Relaxed crystal structures

V2Se3S (P-6m2), relaxed in r2SCAN+rVV10:
{"group": "P-6m2", "cell": {"a": 3.295, "c": 25.325}, "sites": [["V", "1a", 0, 0, 0], ["V", "1b", 0, 0, 0.5], ["V", "2h", "1/3", "2/3", 0.2452], ["Se", "2g", 0, 0, 0.1824], ["Se", "2g", 0, 0, 0.3081], ["Se", "2h", "1/3", "2/3", 0.4371], ["S", "2h", "1/3", "2/3", 0.0574]]}

FeV2Se5 (P-1), relaxed in r2SCAN+rVV10:
{"group": "P-1", "cell": {"a": 6.153, "b": 9.383, "c": 6.854, "alpha": 113.34, "beta": 62.24, "gamma": 109.53}, "sites": [["Fe", "1a", 0, 0, 0], ["Fe", "1g", 0, 0.5, 0.5], ["V", "2i", 0.1684, 0.3996, 0.0034], ["V", "2i", 0.369, 0.8215, 0.0053], ["Se", "2i", 0.1738, 0.2456, 0.2358], ["Se", "2i", 0.3693, 0.6505, 0.2303], ["Se", "2i", 0.5644, 0.0446, 0.2559], ["Se", "2i", 0.7443, 0.4465, 0.2629], ["Se", "2i", 0.9506, 0.8567, 0.2627]]}

FeV2Se5 (Cmcm), relaxed in rev-vdW-DF2:
{"group": "Cmcm", "cell": {"a": 3.227, "b": 12.751, "c": 15.331}, "sites": [["Fe", "4c", 0, 0.1985, 0.25], ["V", "8f", 0, 0.2814, 0.6132], ["Se", "4c", 0, 0.83, 0.25], ["Se", "8f", 0, 0.0774, 0.1355], ["Se", "8f", 0, 0.3476, 0.0452]]}

V4SiSe4S4 (F-43m), relaxed in r2SCAN+rVV10:
{"group": "F-43m", "cell": {"a": 10.006}, "sites": [["V", "16e", 0.3974, 0.3974, 0.3974], ["Si", "4a", 0, 0, 0], ["Se", "16e", 0.1327, 0.1327, 0.1327], ["S", "16e", 0.6247, 0.6247, 0.6247]]}

V4SiSe4S4 (I-4m2), relaxed in r2SCAN+rVV10:
{"group": "I-4m2", "cell": {"a": 7.082, "c": 9.773}, "sites": [["V", "8i", 0.2356, 0, 0.3951], ["Si", "2a", 0, 0, 0], ["Se", "8i", 0.2526, 0, 0.6381], ["S", "8i", 0.2592, 0, 0.1274]]}

V4SiSe4S4 (F-43m), no spin, relaxed in r2SCAN+rVV10:
{"group": "F-43m", "cell": {"a": 9.719}, "sites": [["V", "16e", 0.3958, 0.3958, 0.3958], ["Si", "4a", 0, 0, 0], ["Se", "16e", 0.635, 0.635, 0.635], ["S", "16e", 0.1309, 0.1309, 0.1309]]}

ZrV2Se4 (Cm), relaxed in r2SCAN+rVV10:
{"group": "Cm", "cell": {"a": 13.646, "b": 3.693, "c": 6.463, "beta": 116.77}, "sites": [["Zr", "2a", 0, 0, 0], ["V", "2a", 0.2556, 0, 0.2859], ["V", "2a", 0.511, 0, 0.5737], ["Se", "2a", 0.1417, 0, 0.833], ["Se", "2a", 0.3659, 0, 0.7287], ["Se", "2a", 0.6263, 0, 0.3252], ["Se", "2a", 0.8876, 0, 0.2651]]}

ZrV2Se4 (C2/m), relaxed in r2SCAN+rVV10:
{"group": "C2/m", "cell": {"a": 13.626, "b": 3.77, "c": 6.522, "beta": 118.02}, "sites": [["Zr", "2a", 0, 0, 0], ["V", "4i", 0.257, 0, 0.2877], ["Se", "4i", 0.1202, 0, 0.4585], ["Se", "4i", 0.3615, 0, 0.0245]]}

CrVSe3 (P21/m), relaxed in r2SCAN+rVV10:
{"group": "P2_1/m", "cell": {"a": 6.374, "b": 3.637, "c": 8.852, "beta": 104.67}, "sites": [["Cr", "2e", 0.2345, 0.25, 0.4905], ["V", "2e", 0.3834, 0.25, 0.8592], ["Se", "2e", 0.5322, 0.25, 0.3389], ["Se", "2e", 0.7586, 0.25, 1.0007], ["Se", "2e", 0.9832, 0.25, 0.6666]]}

CrVSe3 (R-3), relaxed in r2SCAN+rVV10:
{"group": "R-3", "cell": {"a": 6.234, "c": 17.608}, "sites": [["Cr", "3a", 0, 0, 0], ["Cr", "3b", 0, 0, 0.5], ["V", "6c", 0, 0, 0.3274], ["Se", "18f", 0.341, 0.0013, 0.2501]]}
